Relaxed point defects in CsYCdSe3 (Cmcm)

Each is one defect in a periodic cell, named by the atoms that it adds and removes. Nearby atoms may have rearranged, and its site needn't be the most stable one. Unless it was free, the lattice is the bulk crystal's, which may come from another functional.

One Se vacancy (Cd8Cs8Se23Y8, charge +2), relaxed in r2SCAN+rVV10:
47
Lattice="6.3719 7.9078 0 4.2479 0 11.0932 10.6198 -7.9078 0" pbc="T T T"
Se 6.391 -1.92 0.435
Se 14.826 -1.878 0.463
Se 8.481 5.944 0.484
Se 8.363 0.911 2.71
Se 12.868 0.961 2.749
Se 10.632 -6.973 2.784
Cd 6.299 -0.81 2.776
Cd 14.941 -0.752 2.795
Cd 2.115 -0.713 2.778
Se 4.252 0.892 2.753
Cs 6.356 3.846 2.794
Cs 10.581 3.844 2.754
Cs 8.514 -4.062 2.937
Cs 12.813 -4.108 2.86
Cd 10.625 -0.209 3.071
Se 10.645 -1.944 4.962
Se 6.335 -1.996 5.066
Se 14.903 -1.938 5.09
Se 8.483 5.977 5.064
Y 4.237 -0.039 5.536
Y 8.404 -0.087 5.587
Y 12.821 -0.05 5.621
Y 17.019 0 5.563
Se 10.606 1.815 5.909
Se 12.756 -5.994 6.001
Se 6.375 1.873 5.987
Se 14.869 1.895 6.101
Cs 14.929 -3.835 8.12
Cd 10.548 0.672 8.231
Cs 8.465 4.082 8.206
Cd 12.824 -7.184 8.29
Cs 10.606 -3.847 8.268
Se 8.459 -0.976 8.306
Cd 6.359 0.71 8.306
Cs 12.707 4.041 8.258
Se 10.635 6.96 8.323
Se 12.724 -0.939 8.384
Se 17.047 -0.894 8.413
Cd 14.887 0.664 8.38
Se 10.464 2.012 10.495
Se 12.919 -5.84 10.557
Se 6.381 1.938 10.594
Se 14.858 1.65 10.785
Y 12.419 0.212 11.028
Y 4.329 -0.014 11.091
Y 8.411 -0.03 11.086
Y 17.32 0.264 11.052

One Se vacancy (Cd8Cs8Se23Y8, charge -2), relaxed in r2SCAN+rVV10:
47
Lattice="6.3719 7.9078 0 4.2479 0 11.0932 10.6198 -7.9078 0" pbc="T T T"
Y 12.796 -0.053 0.041
Y 4.21 -0.065 0.071
Y 16.998 -0.058 0.164
Se 6.398 -1.956 0.494
Se 10.599 -1.959 0.474
Se 8.574 5.935 0.483
Se 14.844 -1.901 0.598
Cs 8.517 -4.157 2.747
Cs 12.782 -4.08 2.757
Cd 6.376 -0.705 2.783
Cd 10.568 -0.711 2.76
Cd 1.696 -0.384 2.785
Cd 15.319 -0.014 2.763
Se 4.253 0.873 2.797
Se 8.467 0.949 2.772
Se 12.62 0.941 2.758
Cs 6.365 3.924 2.779
Cs 10.571 3.888 2.773
Se 14.841 -1.895 4.931
Se 10.603 -1.953 5.05
Se 6.41 -1.968 5.063
Se 8.572 5.91 5.086
Y 17 -0.07 5.383
Y 4.211 -0.1 5.534
Y 12.784 -0.031 5.453
Y 8.494 -0.009 5.561
Se 12.728 -6.02 5.982
Se 10.625 1.899 6.033
Se 14.878 1.912 6.026
Se 6.365 1.875 6.052
Cs 14.853 -3.852 8.201
Cs 10.609 -3.882 8.313
Se 12.735 -0.963 8.303
Se 8.499 -0.948 8.325
Se 16.981 -0.949 8.285
Cd 10.622 0.674 8.318
Cd 14.868 0.662 8.298
Cd 19.101 0.664 8.292
Cs 8.482 4.075 8.335
Cd 6.357 0.679 8.371
Cs 12.729 4.057 8.378
Se 10.62 6.974 8.376
Se 12.764 -5.997 10.575
Se 10.617 1.884 10.616
Se 14.873 1.883 10.601
Se 6.371 1.913 10.661
Y 12.746 -0.016 11.078

One Se vacancy (Cd8Cs8Se23Y8, charge +1, atomic moments summing to 0.4 μB), relaxed in r2SCAN+rVV10:
47
Lattice="6.3719 7.9078 0 4.2479 0 11.0932 10.6198 -7.9078 0" pbc="T T T"
Y 0.048 -0.009 0.015
Y 4.203 -0.032 0.002
Y 12.943 0.229 0.014
Se 6.413 -1.903 0.471
Se 14.815 -1.865 0.489
Se 8.482 5.96 0.501
Cd 10.629 -0.747 2.499
Se 10.633 -6.97 2.796
Cd 2.115 -0.714 2.798
Cd 6.361 -0.721 2.787
Cd 14.881 -0.679 2.803
Se 4.243 0.903 2.772
Se 8.492 0.91 2.757
Se 12.74 0.936 2.788
Cs 6.361 3.836 2.801
Cs 10.608 3.839 2.804
Cs 8.478 -4.082 2.885
Cs 12.801 -4.097 2.861
Se 10.636 -1.893 4.912
Se 6.373 -1.947 5.069
Se 14.874 -1.913 5.085
Se 8.483 5.97 5.085
Y 4.252 -0.032 5.548
Y 8.509 -0.029 5.522
Y 12.726 -0.014 5.552
Y 16.997 -0.006 5.573
Se 12.747 -6.004 6.038
Se 6.382 1.887 6
Se 10.617 1.9 6.029
Se 14.859 1.898 6.054
Cs 14.897 -3.851 8.142
Cs 10.605 -3.83 8.241
Se 8.49 -0.959 8.311
Cd 6.38 0.691 8.304
Cd 10.589 0.678 8.307
Cd 14.862 0.69 8.344
Cd 19.151 0.696 8.325
Cs 8.474 4.076 8.269
Cs 12.73 4.058 8.287
Se 10.63 6.965 8.338
Se 12.739 -0.935 8.392
Se 16.999 -0.907 8.424
Se 12.854 -5.879 10.587
Se 6.382 1.916 10.603
Se 10.529 1.983 10.581
Se 14.865 1.845 10.676
Y 12.551 0.185 11.089

One Se vacancy (Cd8Cs8Se23Y8, charge -1, atomic moments summing to 0.5 μB), relaxed in r2SCAN+rVV10:
47
Lattice="6.3719 7.9078 0 4.2479 0 11.0932 10.6198 -7.9078 0" pbc="T T T"
Y 4.196 -0.053 0.048
Y 8.494 -0.01 0.001
Y 12.8 -0.022 0.074
Se 6.378 -1.937 0.495
Se 10.618 -1.923 0.496
Se 8.509 5.965 0.531
Se 14.868 -1.896 0.595
Cs 8.544 -4.117 2.759
Cs 12.771 -4.043 2.754
Cd 6.335 -0.666 2.771
Cd 10.632 -0.649 2.773
Cd 15.441 -0.229 2.77
Se 4.156 0.882 2.772
Se 8.476 0.948 2.774
Se 12.775 0.933 2.78
Cs 6.341 3.85 2.771
Cs 10.593 3.87 2.774
Cd 7.958 7.498 2.777
Se 14.868 -1.895 4.947
Se 6.385 -1.943 5.042
Se 10.62 -1.927 5.049
Se 8.51 5.952 5.019
Y 4.199 -0.066 5.486
Y 8.492 -0.011 5.546
Y 12.792 -0.022 5.487
Y 16.994 -0.103 5.575
Se 12.707 -6.021 5.993
Se 6.348 1.882 6.022
Se 10.629 1.895 6.034
Se 14.905 1.9 6.044
Cs 14.856 -3.852 8.22
Cs 10.614 -3.858 8.327
Se 8.482 -0.951 8.32
Se 12.75 -0.952 8.314
Se 16.998 -0.965 8.347
Cd 6.353 0.677 8.324
Cd 10.617 0.665 8.32
Cd 14.877 0.672 8.335
Cd 19.11 0.681 8.304
Cs 8.483 4.048 8.317
Se 10.608 6.944 8.303
Cs 12.732 4.046 8.369
Se 12.787 -5.996 10.59
Se 6.336 1.897 10.625
Se 10.603 1.885 10.615
Se 14.886 1.896 10.626
Y 10.618 7.812 11.067

One Y vacancy (Cd8Cs8Se24Y7, charge -3), relaxed in r2SCAN+rVV10:
47
Lattice="6.3719 7.9078 0 4.2479 0 11.0932 10.6198 -7.9078 0" pbc="T T T"
Se 14.595 -2.062 0.515
Se 6.422 -1.904 0.472
Se 10.556 -1.904 0.515
Se 8.774 5.839 0.511
Cd 1.983 -0.597 2.562
Cd 15.006 -0.636 2.595
Cs 6.357 3.92 2.571
Cs 8.494 -4.092 2.661
Cd 6.359 -0.652 2.747
Cs 12.728 -4.086 2.806
Cd 10.614 -0.65 2.779
Se 12.746 0.941 2.799
Se 4.251 0.961 2.769
Se 8.488 0.986 2.782
Cs 10.667 3.862 2.8
Se 10.605 -6.857 2.901
Se 8.477 6.008 4.915
Se 6.409 -1.932 5.006
Se 10.602 -1.915 5.05
Se 14.878 -1.887 4.99
Y 12.782 -0.025 5.514
Y 17.028 0.017 5.52
Y 4.212 -0.018 5.563
Y 8.457 0.022 5.57
Se 10.638 1.912 6.035
Se 6.362 1.886 6.096
Se 14.83 1.928 6.078
Se 12.763 -6.011 6.17
Se 10.634 6.853 8.183
Cs 10.572 -3.865 8.284
Se 12.752 -0.989 8.303
Se 16.989 -0.964 8.316
Se 8.493 -0.944 8.286
Cd 10.626 0.646 8.306
Cd 14.88 0.648 8.337
Cs 8.512 4.084 8.279
Cs 12.745 4.089 8.424
Cs 14.883 -3.924 8.513
Cd 6.233 0.632 8.489
Cd 19.258 0.593 8.523
Se 12.465 -5.842 10.573
Se 10.684 1.9 10.568
Se 14.818 1.9 10.612
Se 6.645 2.06 10.568
Y 8.447 0.008 11.091
Y 12.744 -0.002 11.089
Y 17.041 -0.011 11.087

One Y vacancy (Cd8Cs8Se24Y7, charge -2, atomic moments summing to 0.6 μB), relaxed in r2SCAN+rVV10:
47
Lattice="6.3719 7.9078 0 4.2479 0 11.0932 10.6198 -7.9078 0" pbc="T T T"
Y 4.264 -0.007 0.006
Se 14.625 -2.038 0.473
Se 6.432 -1.922 0.484
Se 10.563 -1.924 0.516
Se 8.729 5.908 0.479
Cd 2.014 -0.597 2.602
Cd 14.982 -0.64 2.616
Cs 6.371 3.907 2.619
Cs 8.493 -4.09 2.724
Cd 6.37 -0.66 2.76
Cd 10.605 -0.662 2.785
Se 12.74 0.93 2.784
Se 4.263 0.961 2.769
Se 8.49 0.981 2.777
Cs 10.658 3.862 2.801
Se 10.607 -6.882 2.873
Cs 12.726 -4.092 2.857
Se 8.48 6.008 4.935
Se 6.406 -1.929 5.02
Se 14.876 -1.894 4.987
Se 10.603 -1.913 5.06
Y 12.776 -0.022 5.517
Y 17.017 0.019 5.515
Y 4.223 -0.022 5.569
Y 8.463 0.02 5.568
Se 10.636 1.91 6.025
Se 12.76 -6.011 6.148
Se 6.364 1.891 6.098
Se 14.833 1.926 6.064
Cs 8.515 4.09 8.227
Se 10.632 6.881 8.212
Cs 10.579 -3.862 8.281
Se 12.75 -0.984 8.308
Se 16.976 -0.965 8.316
Se 8.501 -0.935 8.3
Cd 10.635 0.659 8.299
Cd 14.869 0.658 8.324
Cs 12.747 4.085 8.361
Cs 14.868 -3.909 8.465
Cd 6.26 0.636 8.468
Cd 19.225 0.594 8.481
Se 12.512 -5.914 10.608
Se 10.676 1.92 10.568
Se 14.806 1.919 10.6
Se 6.614 2.035 10.612
Y 12.744 -0.002 11.089
Y 16.974 0.003 11.078

One Cd vacancy (Cd7Cs8Se24Y8, charge -2), relaxed in r2SCAN+rVV10:
47
Lattice="6.3719 7.9078 0 4.2479 0 11.0932 10.6198 -7.9078 0" pbc="T T T"
Y 10.602 -7.891 0.005
Y 8.603 -0.067 0.091
Y 12.643 -0.048 0.122
Se 6.34 -1.918 0.503
Se 10.624 -1.91 0.475
Se 14.895 -1.909 0.506
Se 8.489 5.994 0.482
Se 10.655 -6.934 2.772
Cs 8.551 -3.97 2.772
Cs 12.647 -3.887 2.773
Cd 2.126 -0.687 2.77
Cd 6.39 -0.596 2.762
Cd 14.855 -0.597 2.779
Se 8.556 0.885 2.769
Se 12.706 0.901 2.777
Se 4.209 0.983 2.77
Cs 6.399 3.809 2.765
Cs 10.65 3.785 2.761
Se 6.344 -1.903 5.035
Se 14.905 -1.922 5.037
Se 10.611 -1.911 5.072
Se 8.509 5.991 5.056
Y 8.601 -0.059 5.424
Y 12.646 -0.069 5.445
Y 4.265 0.02 5.537
Y 16.979 0.004 5.561
Se 12.756 -5.988 6.033
Se 6.386 1.91 6.024
Se 10.614 1.94 6.05
Se 14.855 1.892 6.019
Cs 10.625 -3.817 8.248
Se 8.485 -0.94 8.329
Se 12.75 -0.93 8.315
Se 17.011 -0.941 8.305
Cd 6.384 0.688 8.306
Cd 10.633 0.659 8.316
Cd 14.87 0.666 8.313
Cd 19.107 0.695 8.332
Cs 12.757 4.044 8.301
Cs 8.491 4.057 8.328
Se 10.623 6.968 8.316
Cs 14.851 -3.808 8.399
Se 12.735 -6.003 10.618
Se 6.378 1.917 10.606
Se 10.636 1.907 10.601
Se 14.882 1.944 10.577
Y 8.52 0.003 11.076

One interstitial Se atom (Cd8Cs8Se25Y8, charge -2), relaxed in r2SCAN+rVV10:
49
Lattice="6.3719 7.9078 0 4.2479 0 11.0932 10.6198 -7.9078 0" pbc="T T T"
Se 6.883 -1.809 0.047
Y 4.208 -0.32 0.062
Y 8.634 0.208 0.067
Se 7.902 6.077 0.144
Se 10.733 -1.799 0.466
Se 14.77 -1.736 0.463
Se 4.239 -2.595 1.611
Cs 8.438 -3.991 2.606
Cd 6.183 -1.045 2.635
Cs 6.426 3.846 2.63
Cd 8.629 6.895 2.634
Se 10.678 -6.902 2.747
Cs 12.802 -4.017 2.674
Se 4.241 0.961 2.745
Cd 10.65 -0.649 2.785
Cd 14.874 -0.53 2.752
Se 12.702 1.056 2.823
Se 8.405 0.782 2.867
Cs 10.34 3.486 4.055
Se 10.673 -1.992 5.011
Se 14.935 -1.871 4.985
Se 6.335 -1.91 5.155
Se 8.414 6.143 5.153
Y 4.252 0.126 5.469
Y 16.999 0.148 5.472
Y 8.488 -0.151 5.613
Y 12.784 -0.06 5.593
Se 12.754 -5.828 5.956
Se 6.49 1.935 6.032
Se 14.818 2.001 5.961
Se 10.615 1.576 6.5
Cd 12.723 -7.07 8.239
Cs 10.653 -3.796 8.202
Se 10.553 7.133 8.222
Cs 15.01 -3.823 8.287
Se 13.002 -0.994 8.268
Se 17.018 -0.809 8.281
Cd 6.406 0.687 8.332
Cd 14.913 0.826 8.284
Se 8.379 -1.132 8.351
Cs 12.604 4.005 8.386
Cs 8.561 4.098 8.495
Cd 10.669 0.201 8.676
Se 12.669 -5.77 10.503
Se 14.939 2.114 10.536
Se 6.462 1.948 10.591
Se 10.573 1.868 10.667
Y 14.787 -7.645 11.049
Y 16.983 0.171 11.074

One interstitial Se atom (Cd8Cs8Se25Y8, charge -1, atomic moments summing to 0.7 μB), loosely relaxed in r2SCAN+rVV10:
49
Lattice="6.3719 7.9078 0 4.2479 0 11.0932 10.6198 -7.9078 0" pbc="T T T"
Y 4.215 -0.134 0.01
Y 12.747 0.121 0.005
Y 8.633 0.176 0.062
Se 6.932 -1.909 0.274
Se 7.893 6.027 0.298
Se 10.73 -1.827 0.485
Se 14.79 -1.784 0.472
Se 4.226 -2.581 1.156
Cd 6.21 -0.95 2.642
Cd 2.204 -0.863 2.647
Cs 8.513 -4.034 2.718
Cs 12.797 -4.023 2.707
Se 4.241 0.952 2.746
Cs 6.373 3.822 2.727
Se 10.673 -6.923 2.774
Cd 10.637 -0.657 2.795
Cd 14.893 -0.606 2.775
Se 12.743 0.996 2.827
Se 8.431 0.851 2.851
Cs 10.518 3.554 3.714
Se 14.917 -1.899 5.032
Se 10.651 -1.95 5.053
Se 6.348 -1.917 5.083
Se 8.451 6.075 5.076
Y 4.246 0.072 5.494
Y 16.996 0.09 5.517
Y 8.479 -0.083 5.579
Y 12.781 -0.047 5.599
Se 12.753 -5.895 5.982
Se 6.427 1.934 6.029
Se 14.835 1.968 6.012
Se 10.612 1.715 6.361
Cd 12.726 -7.112 8.276
Cs 10.618 -3.796 8.265
Cs 14.944 -3.805 8.297
Se 8.409 -1.048 8.343
Se 12.889 -0.968 8.335
Se 17.024 -0.868 8.299
Cd 6.37 0.701 8.323
Cd 14.91 0.757 8.312
Se 10.567 7.077 8.265
Cs 12.667 4.04 8.418
Cs 8.535 4.095 8.436
Cd 10.64 0.401 8.552
Se 12.677 -5.806 10.537
Se 6.419 1.951 10.594
Se 14.938 2.047 10.564
Se 10.589 1.877 10.674
Y 14.763 -7.671 11.076

One interstitial Cs atom (Cd8Cs9Se24Y8, charge +1), loosely relaxed in r2SCAN+rVV10:
49
Lattice="6.3719 7.9078 0 4.2479 0 11.0932 10.6198 -7.9078 0" pbc="T T T"
Y 4.22 0.205 0.015
Se 8.326 6.466 0.268
Se 10.613 -2.105 0.491
Se 14.973 -1.869 0.468
Se 6.168 -1.968 0.556
Cs 9.233 3.622 0.991
Cs 8.456 -4.089 2.732
Cd 10.592 -0.806 2.747
Cd 2.091 -0.597 2.714
Se 12.669 0.858 2.717
Se 10.574 -6.874 2.783
Cs 12.748 -4.045 2.77
Cd 6.321 -0.684 2.811
Cd 14.865 -0.656 2.756
Se 8.505 0.847 2.774
Se 4.244 1.002 2.796
Cs 6.199 3.871 3.032
Cs 11.106 3.8 3.78
Se 14.868 -1.934 5.032
Se 8.541 6.029 4.964
Se 10.554 -1.985 5.057
Se 6.41 -1.757 5.2
Y 12.698 -0.134 5.503
Y 16.993 0.007 5.492
Y 8.527 0.032 5.598
Y 4.239 0.136 5.58
Se 12.678 -5.94 5.993
Se 14.779 1.834 5.966
Se 6.425 1.99 6.048
Se 10.667 1.798 6.244
Cd 14.834 0.349 8.094
Cs 10.458 -3.932 8.231
Se 17.068 -1.076 8.215
Cs 12.744 4.062 8.188
Cs 14.862 -3.891 8.254
Se 12.679 -1.187 8.289
Cd 19.033 0.733 8.279
Se 10.598 7.117 8.32
Se 8.446 -0.915 8.385
Cd 6.384 0.789 8.356
Cs 8.62 4.077 8.381
Cd 10.664 0.512 8.456
Se 14.903 1.549 10.334
Se 12.522 -5.905 10.549
Se 6.388 2.172 10.566
Se 10.769 1.879 10.659
Y 17 -0.182 11.029
Y 14.746 -7.57 11.06
Y 12.736 -0.288 11.057

One interstitial Y atom (Cd8Cs8Se24Y9, charge +3), loosely relaxed in r2SCAN+rVV10:
49
Lattice="6.3719 7.9078 0 4.2479 0 11.0932 10.6198 -7.9078 0" pbc="T T T"
Y 4.212 -0.073 0.031
Y 12.857 -0.084 0.006
Se 6.318 -1.999 0.542
Se 10.681 -1.961 0.513
Se 14.886 -1.979 0.542
Se 8.479 5.862 0.535
Y 8.496 3.102 0.657
Cd 6.391 -0.565 2.734
Cd 10.637 -0.611 2.743
Se 4.2 0.907 2.748
Se 12.756 0.989 2.713
Se 8.517 1.137 2.653
Se 10.641 -7.042 2.763
Cs 8.597 -4.074 2.785
Cs 12.698 -4.071 2.82
Cd 14.85 -0.697 2.813
Cd 2.112 -0.75 2.868
Cs 10.905 3.969 3.225
Cs 6.098 3.909 3.308
Se 6.47 -1.763 5.017
Se 10.57 -1.803 5.027
Se 14.805 -1.84 5.142
Se 8.515 5.985 5.16
Y 12.726 0.068 5.461
Y 4.245 0.045 5.599
Y 17.002 0.035 5.556
Y 8.51 0.102 5.623
Se 12.756 -5.967 6.021
Se 14.868 1.965 5.975
Se 6.368 1.945 6.133
Se 10.613 1.991 6.08
Cs 12.779 4.172 7.891
Cs 10.626 -3.854 8.21
Cd 14.84 0.657 8.195
Se 12.747 -0.981 8.259
Se 8.529 -0.916 8.349
Se 16.976 -0.891 8.338
Cd 10.669 0.644 8.269
Cd 19.125 0.717 8.305
Se 10.612 6.954 8.348
Cs 14.888 -3.86 8.355
Cd 6.354 0.672 8.385
Cs 8.439 4.085 8.393
Se 14.813 1.902 10.539
Se 12.726 -5.989 10.616
Se 10.644 1.885 10.601
Se 6.393 1.81 10.708
Y 12.749 -0.393 10.994
Y 21.143 0.025 11.09

One interstitial Y atom (Cd8Cs8Se24Y9, charge +2, atomic moments summing to 0.7 μB), loosely relaxed in r2SCAN+rVV10:
49
Lattice="6.3719 7.9078 0 4.2479 0 11.0932 10.6198 -7.9078 0" pbc="T T T"
Y 4.24 -0.068 0.018
Y 12.8 -0.072 0.004
Y 16.923 -0.005 0.001
Se 6.34 -1.981 0.531
Se 10.653 -1.952 0.509
Se 14.867 -1.964 0.544
Se 8.485 5.848 0.519
Y 8.512 3.029 0.632
Cd 6.403 -0.583 2.724
Cd 10.622 -0.621 2.734
Se 12.748 0.981 2.728
Se 8.514 1.139 2.704
Se 10.642 -7.036 2.767
Cs 8.583 -4.08 2.751
Cs 12.69 -4.073 2.797
Cd 2.122 -0.748 2.835
Cd 14.842 -0.686 2.813
Se 4.21 0.912 2.753
Cs 10.921 3.967 3.221
Cs 6.095 3.912 3.283
Se 6.467 -1.776 5.023
Se 10.563 -1.813 5.025
Se 14.812 -1.857 5.135
Se 8.519 5.985 5.132
Y 12.724 0.048 5.492
Y 4.254 0.043 5.582
Y 16.999 0.028 5.56
Y 8.503 0.112 5.597
Se 12.756 -5.971 6.025
Se 14.872 1.947 5.997
Se 6.357 1.959 6.135
Se 10.618 1.979 6.085
Cs 12.776 4.162 7.903
Cd 14.838 0.64 8.234
Cs 10.642 -3.85 8.254
Se 12.746 -0.981 8.259
Se 8.514 -0.921 8.331
Se 16.987 -0.914 8.329
Cd 10.666 0.631 8.292
Cd 19.123 0.705 8.309
Se 10.608 6.947 8.336
Cs 14.88 -3.858 8.393
Cd 6.352 0.667 8.383
Cs 8.435 4.074 8.407
Se 14.938 1.945 10.529
Se 12.746 -6.02 10.625
Se 10.551 1.927 10.587
Se 6.373 1.821 10.696
Y 12.75 -0.21 11.022

One interstitial Cd atom (Cd9Cs8Se24Y8, charge +2), relaxed in r2SCAN+rVV10:
49
Lattice="6.3719 7.9078 0 4.2479 0 11.0932 10.6198 -7.9078 0" pbc="T T T"
Y 4.264 -0.112 0.028
Y 12.801 -0.06 0.018
Se 6.388 -1.974 0.53
Se 14.832 -1.989 0.533
Se 10.64 -1.93 0.512
Cd 8.504 3.158 0.453
Se 8.481 5.783 0.525
Se 8.513 1.153 2.643
Cd 6.433 -0.555 2.737
Cd 10.604 -0.573 2.745
Se 12.768 0.979 2.735
Se 10.642 -7.083 2.756
Cs 8.589 -4.076 2.769
Cs 12.687 -4.091 2.814
Cd 14.839 -0.722 2.812
Se 4.186 0.858 2.752
Cd 8.477 7.082 2.839
Cs 10.857 3.946 3.121
Cs 6.146 3.86 3.191
Se 6.469 -1.784 5.016
Se 10.578 -1.804 5.021
Se 14.812 -1.877 5.134
Se 8.504 5.969 5.163
Y 12.735 0.052 5.49
Y 4.244 0.02 5.578
Y 16.991 0.011 5.555
Y 8.512 0.113 5.592
Se 12.75 -5.983 6.021
Se 14.88 1.959 5.967
Se 6.351 1.942 6.134
Se 10.627 1.998 6.06
Cs 12.795 4.173 7.948
Cs 10.649 -3.832 8.242
Cd 14.832 0.729 8.236
Se 8.562 -0.898 8.329
Se 12.747 -0.928 8.285
Se 16.953 -0.881 8.341
Cd 10.679 0.727 8.3
Cd 19.117 0.696 8.303
Se 10.6 6.928 8.331
Cs 14.875 -3.855 8.374
Cd 6.357 0.642 8.377
Cs 8.419 4.071 8.404
Se 12.751 -6.03 10.623
Se 10.59 1.926 10.629
Se 14.881 1.956 10.561
Se 6.382 1.735 10.721
Y 12.766 -0.201 11.034
Y 21.143 -0.054 11.088

One interstitial Cd atom (Cd9Cs8Se24Y8, charge +1, atomic moments summing to 0.6 μB), relaxed in r2SCAN+rVV10:
49
Lattice="6.3719 7.9078 0 4.2479 0 11.0932 10.6198 -7.9078 0" pbc="T T T"
Y 12.79 -0.051 0.008
Y 4.253 0.004 0.008
Se 8.483 6.04 0.436
Se 14.877 -1.952 0.516
Se 6.351 -1.935 0.495
Se 10.631 -1.932 0.495
Cd 8.522 3.282 0.532
Se 8.506 0.982 2.748
Se 10.63 -7.012 2.775
Cs 8.53 -4.072 2.754
Cs 12.722 -4.072 2.787
Cd 2.12 -0.743 2.803
Cd 10.614 -0.674 2.777
Cd 14.863 -0.709 2.801
Cd 6.387 -0.644 2.759
Se 4.221 0.913 2.772
Se 12.75 0.932 2.759
Cs 10.804 3.881 3.121
Cs 6.209 3.852 3.155
Se 6.407 -1.853 5.055
Se 10.609 -1.899 5.064
Se 14.845 -1.889 5.115
Se 8.507 5.988 5.11
Y 12.736 0.005 5.523
Y 4.242 0.025 5.572
Y 8.505 0.029 5.559
Y 17.002 0.014 5.555
Se 12.747 -5.972 6.036
Se 14.869 1.929 5.99
Se 6.372 1.917 6.102
Se 10.615 1.929 6.056
Cs 12.748 4.111 8.008
Cs 10.633 -3.84 8.284
Se 8.505 -0.947 8.333
Se 12.758 -0.947 8.317
Se 16.989 -0.937 8.324
Cd 10.634 0.648 8.3
Cd 14.871 0.682 8.261
Cd 19.111 0.692 8.315
Se 10.606 6.957 8.332
Cs 14.868 -3.856 8.358
Cd 6.366 0.659 8.368
Cs 8.467 4.064 8.37
Se 12.725 -5.985 10.608
Se 6.375 1.895 10.65
Se 10.61 1.932 10.573
Se 14.912 1.918 10.559
Y 12.752 -0.123 11.081
Y 21.181 0.026 11.091

Se in place of one Cs atom (Cd8Cs7Se25Y8, charge +1), relaxed in r2SCAN+rVV10:
48
Lattice="6.3719 7.9078 0 4.2479 0 11.0932 10.6198 -7.9078 0" pbc="T T T"
Y 10.42 -7.705 0.015
Y 12.734 -0.054 0.049
Y 4.26 0.143 0.009
Y 8.72 0.247 0.015
Se 6.133 -2.169 0.543
Se 10.539 -1.905 0.493
Se 14.93 -1.905 0.496
Se 8.728 5.743 0.516
Se 10.612 4.875 1.706
Se 10.605 -7.019 2.783
Cs 12.739 -4.091 2.813
Cd 2.123 -0.694 2.802
Cd 10.612 -0.746 2.822
Cd 14.819 -0.732 2.824
Cd 6.439 -0.643 2.785
Se 4.258 0.914 2.775
Se 12.704 0.895 2.802
Se 8.549 0.955 2.787
Cs 8.375 -4.128 2.917
Cs 6.456 3.8 2.91
Se 10.607 -1.969 5.102
Se 14.856 -1.982 5.093
Se 6.403 -1.908 5.057
Se 8.5 5.956 5.071
Y 4.258 -0.075 5.571
Y 12.726 -0.052 5.573
Y 16.993 -0.081 5.584
Y 8.511 -0.006 5.587
Se 12.753 -6.051 6.026
Se 14.868 1.84 6.037
Se 10.634 1.876 6.044
Se 6.355 1.882 6.064
Cs 12.752 4.031 8.13
Cs 10.61 -3.88 8.161
Cs 14.854 -3.86 8.277
Cd 14.89 0.622 8.315
Cd 6.369 0.669 8.345
Cd 10.638 0.683 8.335
Cd 19.095 0.66 8.316
Cs 8.509 4.037 8.27
Se 17.01 -0.999 8.354
Se 8.501 -0.939 8.397
Se 10.626 6.954 8.434
Se 12.731 -0.963 8.454
Se 14.99 1.985 10.531
Se 12.652 -5.92 10.585
Se 6.343 1.897 10.653
Se 10.665 1.909 10.652

Se in place of one Cs atom (Cd8Cs7Se25Y8, charge -1), loosely relaxed in r2SCAN+rVV10:
48
Lattice="6.3719 7.9078 0 4.2479 0 11.0932 10.6198 -7.9078 0" pbc="T T T"
Y 12.749 0.037 0.045
Y 8.616 0.139 0.023
Y 10.595 -7.86 0.054
Y 4.302 -0.304 0.09
Se 10.656 -1.894 0.483
Se 14.831 -1.893 0.53
Se 8.284 5.967 0.494
Se 5.295 -2.708 1.436
Se 10.599 -6.978 2.83
Cs 8.363 -4.064 2.81
Cs 12.759 -4.095 2.751
Cd 2.131 -0.762 2.797
Cd 10.609 -0.717 2.786
Cd 14.807 -0.666 2.818
Se 8.363 0.733 2.797
Se 4.231 0.901 2.831
Se 12.669 0.967 2.815
Cs 6.517 3.782 2.843
Cd 6.245 -0.853 2.997
Se 10.585 -1.95 5.053
Se 14.823 -1.94 5.09
Se 8.46 5.984 5.124
Se 6.347 -1.931 5.34
Y 4.208 -0.027 5.615
Y 8.447 -0.027 5.628
Y 12.676 -0.012 5.556
Y 16.969 -0.043 5.562
Se 14.801 1.869 6.019
Se 12.721 -6.005 6.052
Se 6.332 1.918 6.103
Se 10.565 1.887 6.091
Cs 10.526 -3.951 7.961
Cd 14.858 0.679 8.327
Cs 14.84 -3.853 8.412
Se 8.449 -0.987 8.36
Se 12.732 -0.944 8.352
Se 16.976 -0.942 8.354
Cd 6.35 0.66 8.381
Cd 10.567 0.666 8.381
Cd 19.073 0.711 8.363
Cs 8.472 4.038 8.394
Cs 12.659 4.031 8.431
Se 10.557 6.989 8.39
Se 12.717 -5.943 10.637
Se 14.919 1.99 10.571
Se 6.457 1.824 10.689
Se 10.572 1.821 10.701
Se 11.049 -2.051 10.808

Se in place of one Cs atom (Cd8Cs7Se25Y8, charge -3), relaxed in r2SCAN+rVV10:
48
Lattice="6.3719 7.9078 0 4.2479 0 11.0932 10.6198 -7.9078 0" pbc="T T T"
Y 4.26 0.008 0.015
Y 8.493 0.053 0.042
Y 12.719 0.083 0.006
Y 10.624 -7.749 0.074
Se 6.43 -1.835 0.233
Se 8.359 6.153 0.298
Se 10.664 -1.898 0.458
Se 14.872 -1.82 0.464
Cs 12.877 -4.106 2.75
Se 10.657 -6.926 2.771
Cs 8.389 -4.066 2.777
Cd 5.747 -1.833 2.78
Cd 10.603 -0.66 2.765
Cd 14.876 -0.594 2.763
Se 4.265 0.644 2.773
Se 8.308 0.601 2.769
Se 12.709 0.967 2.771
Cs 6.641 3.662 2.765
Se 10.62 3.906 2.764
Cd 9.182 6.07 2.78
Se 14.887 -1.842 5.05
Se 10.664 -1.905 5.065
Se 6.43 -1.823 5.325
Se 8.38 6.14 5.271
Y 4.254 0.023 5.53
Y 8.498 0.058 5.495
Y 12.726 0.062 5.53
Y 16.993 0.141 5.463
Se 12.767 -5.854 6.034
Se 6.359 2.008 6.043
Se 10.621 1.961 6.038
Se 14.836 2.008 6.051
Cs 10.573 -3.779 8.306
Cs 14.891 -3.757 8.296
Se 8.495 -0.875 8.309
Se 12.763 -0.904 8.288
Se 16.988 -0.834 8.309
Cd 6.387 0.746 8.318
Cd 10.631 0.722 8.311
Cd 14.846 0.761 8.343
Cd 19.101 0.783 8.301
Cs 8.53 4.138 8.3
Cs 12.71 4.117 8.365
Se 10.598 7.101 8.353
Se 12.714 -5.868 10.585
Se 6.416 2.044 10.578
Se 10.609 1.99 10.587
Se 14.858 1.985 10.619
